Crystal record: Y9Al3SO2 (P-3m1)

Y9Al3SO2 was built from Y3AlO (Pm-3m; itself a constructed crystal) by replacing 33.3% of the O by S in an ordered pattern.

Method
We optimised the atoms and lattice with plane-wave r2SCAN in our DFT code, keeping the symmetry. For comparison we relaxed it with the hybrid HSE06 (our DFT code) and PBEsol (our DFT code).

Computing times, on virtual CPUs of a shared AMD EPYC server
Method | k-points | One run
r2SCAN (our DFT code) | 5×5×4 | 67 s on 1 CPU
r2SCAN (VASP) | 5×5×4 | not given
PBEsol (our DFT code) | 5×5×4 | 33 s on 1 CPU
r2SCAN (our DFT code, second run) | 5×5×4 | 51 s on 1 CPU
HSE06 (our DFT code) | 5×5×4 | 99 s on 6 CPUs
One run is the wall time to compute the 15-atom cell from scratch, at fixed geometry with those k-points, plus any analysis of its bands, orbitals and charges, which differs between methods.

The formation energy's elemental references include the S8 molecule. HSE06 tends to make a metal's bands too wide and its moments too large, so a GGA is often nearer to measurement. The density of states is a broadened average over interpolated bands, and can be 20% or more from the value at the Fermi level itself.

Structure
data_Y9Al3SO2
_symmetry_space_group_name_H-M 'P-3m1'
_symmetry_Int_Tables_number 164
_cell_length_a 6.859
_cell_length_b 6.859
_cell_length_c 8.403
_cell_angle_alpha 90
_cell_angle_beta 90
_cell_angle_gamma 120
loop_
_atom_site_label
_atom_site_fract_x
_atom_site_fract_y
_atom_site_fract_z
S1 0 0 0.5
O1 0.3333 0.6667 0.1522
Al1 0.6667 0.3333 0.3335
Al2 0 0 0
Y1 0.1739 0.3479 0.3225
Y2 0 0.5 0

Stability
At 0 K, PBEsol finds no imaginary vibration at the zone centre, though the machine-learned potential SevenNet-0 finds it unstable, with imaginary vibration at the zone centre (down to 36i cm⁻¹). Its r2SCAN energy of mixing from Y3AlO and Y3AlS in the Pm-3m structure is +9 meV/atom.

Properties
Property | r2SCAN | HSE06 | PBEsol
Formation energy (eV/atom) | −1.298 | −1.245 | −1.244
Volume per atom (Å³) | 22.83 | 22.69 | 22.16
Bulk modulus (GPa) | n/a | n/a | 84
Density of states within 0.4 eV of E_F (states/eV per atom) | 0.61 | 0.54 | 0.59

It has no band gap in r2SCAN, and the states at the Fermi level are mainly Y d. It has none in HSE06 either.